Relaxed surfaces of SrCd2Sb2 (P-3m1)

Miller indices refer to the conventional cell with roughly a = 4.7 Å, c = 7.8 Å. A slab's termination, or an adsorbate's site, needn't be the most stable one. Unless it was free, the lattice is the bulk crystal's, which may come from another functional.

A (01-11) slab (8 Cd, 8 Sb and 4 Sr atoms), relaxed in r2SCAN+rVV10:
20
Lattice="4.7237 0 0 -2.3619 8.8225 0 0 0 28.4304" pbc="T T F"
Cd 2.362 5.027 8.334
Sb 0 6.52 8.346
Sr 2.362 8.795 8.847
Sb 2.362 2.316 8.934
Cd 0 3.604 9.975
Cd 0 6.871 11.22
Sb 2.362 8.331 12.098
Sr 2.362 1.898 12.375
Sb 0 4.285 12.733
Cd 2.362 5.732 13.484
Cd 2.362 8.781 14.946
Sb 2.362 1.405 15.698
Sr 0 3.793 16.056
Sb 2.362 6.182 16.332
Cd 0 7.642 17.21
Cd 2.362 2.087 18.455
Sb 0 3.375 19.496
Sr 2.362 5.718 19.583
Cd 0 0.664 20.096
Sb 0 7.993 20.084

A (0001) slab (4 Cd, 4 Sb and 2 Sr atoms), relaxed in r2SCAN+rVV10:
10
Lattice="4.7237 0 0 -2.3619 4.0909 0 0 0 28.9874" pbc="T T F"
Cd 0 2.727 8.003
Sb 2.362 1.364 8.504
Sr 0 0 10.59
Sb 0 2.727 12.545
Cd 2.362 1.364 13.47
Cd 0 2.727 15.517
Sb 2.362 1.364 16.443
Sr 0 0 18.397
Sb 0 2.727 20.483
Cd 2.362 1.364 20.984

A (01-12) slab (12 Cd, 12 Sb and 6 Sr atoms), relaxed in r2SCAN+rVV10:
30
Lattice="4.7237 0 0 0 11.3156 0 0 0 30.4766" pbc="T T F"
Sb 2.362 2.343 7.541
Sr 0 0.096 8.159
Cd 0 3.622 8.193
Sb 2.362 9.005 8.453
Cd 0 7.587 8.846
Sb 0 5.31 10.514
Sr 2.362 2.879 10.926
Cd 2.362 6.929 10.873
Cd 2.362 10.258 11.079
Sb 0 0.558 11.471
Sb 2.362 8.285 13.368
Cd 0 9.907 13.659
Sr 0 5.916 13.837
Cd 0 1.924 14.018
Sb 2.362 3.558 14.248
Sb 0 11.231 16.228
Cd 2.362 1.55 16.459
Sr 2.362 8.874 16.639
Cd 2.362 4.883 16.818
Sb 0 6.505 17.109
Sb 2.362 2.916 19.006
Cd 0 4.531 19.398
Sr 0 0.595 19.551
Cd 0 7.861 19.604
Sb 2.362 9.48 19.962
Cd 2.362 7.202 21.63
Sb 0 5.785 22.024
Sr 2.362 3.378 22.318
Cd 2.362 11.167 22.284
Sb 0 1.131 22.935

A (01-13) slab (12 Cd, 12 Sb and 6 Sr atoms), relaxed in r2SCAN+rVV10:
30
Lattice="4.7237 0 0 -2.3619 14.5505 0 0 0 28.3254" pbc="T T F"
Sb 2.362 2.167 7.597
Cd 0 3.585 7.961
Sr 0 0.117 8.611
Sb 0 12.334 9.415
Sb 0 5.758 9.777
Cd 2.362 11.036 10.083
Cd 2.362 7.115 10.156
Sr 2.362 3.411 10.76
Cd 0 14.111 11.724
Sb 0 1.202 11.774
Sb 2.362 9.12 12.182
Cd 0 10.817 12.187
Sr 0 6.809 13.015
Sb 2.362 4.642 13.938
Cd 0 3.003 14.026
Cd 2.362 14.249 14.3
Sb 0 12.61 14.387
Sr 2.362 10.443 15.311
Cd 2.362 6.436 16.139
Sb 0 8.132 16.143
Sb 0 1.5 16.552
Cd 2.362 3.141 16.601
Sr 0 13.841 17.566
Cd 0 6.216 18.242
Cd 0 10.137 18.169
Sb 2.362 11.494 18.548
Sb 2.362 4.918 18.91
Sr 0 2.585 19.714
Cd 2.362 13.667 20.364
Sb 2.362 0.535 20.728
